Relaxed crystal structures

Ag2GeTe2S (Cmc21), relaxed in r2SCAN+rVV10:
{"group": "Cmc2_1", "cell": {"a": 13.102, "b": 7.352, "c": 6.824}, "sites": [["Ag", "8b", 0.1386, 0.1679, 0], ["Ge", "4a", 0, 0.355, 0.4977], ["Te", "8b", 0.1633, 0.1932, 0.3988], ["S", "4a", 0, 0.3616, 0.8517]]}
